Relaxed structures from a DFT study of the aqueous cleavage of the Si-Cl bond of SiH3-Cl by HF; 3 further explicit waters

They can include metastable forms and fragments. Learned potentials proposed many of the starting structures.

The reactants' complex (1 Cl, 1 F, 10 H, 3 O and 1 Si atoms, singlet), relaxed in B3LYP-D4 in a continuum of water:
16
pbc="F F F"
Si -0.863 1.107 2.059
Cl -1.448 2.944 2.936
F -0.081 -1.249 0.936
O 0.639 -0.054 -2.554
O -1.202 -1.371 -1.168
O 2.2 -0.18 -0.291
H -1.968 0.177 2.356
H 0.403 0.756 2.724
H -0.714 1.405 0.624
H -0.608 -1.315 0.029
H 1.055 -0.561 -3.269
H 1.3 -0.047 -1.817
H -2.03 -0.864 -1.153
H -0.582 -0.879 -1.786
H 2.406 0.682 0.101
H 1.493 -0.551 0.274

The products' complex (1 Cl, 1 F, 10 H, 3 O and 1 Si atoms, singlet), relaxed in B3LYP-D4 in a continuum of water:
16
pbc="F F F"
Si -2.156 1.058 0.665
Cl -1.079 -0.149 -1.891
F -2.754 1.718 2.061
O 1.504 1.237 -0.888
O 0.227 -2.182 0.043
O 2.072 -0.62 0.706
H -2.06 2.213 -0.245
H -0.861 0.494 1.081
H -3.175 0.06 0.298
H 0.686 0.871 -1.317
H 2.151 1.342 -1.604
H 1.895 0.194 0.062
H -0.253 -1.63 -0.63
H 0.549 -2.961 -0.439
H 1.323 -1.327 0.477
H 1.932 -0.316 1.621

An intermediate (1 Cl, 1 F, 10 H, 3 O and 1 Si atoms, singlet), relaxed in B3LYP-D4 in a continuum of water:
16
pbc="F F F"
Si -1.431 -2.079 0.118
Cl -2.284 -4.351 0.347
F -0.803 -0.422 -0.053
O 0.831 0.743 -1.883
O 0.217 1.387 1.694
O 1.693 2.308 -0.118
H -2.835 -1.628 0.112
H -0.799 -2.521 -1.139
H -0.737 -2.287 1.402
H 0.212 0.209 -1.334
H 1.39 1.695 -0.917
H 1.499 0.118 -2.209
H 0.708 0.955 2.412
H -0.218 0.661 1.193
H 1.113 1.985 0.698
H 1.445 3.227 -0.326
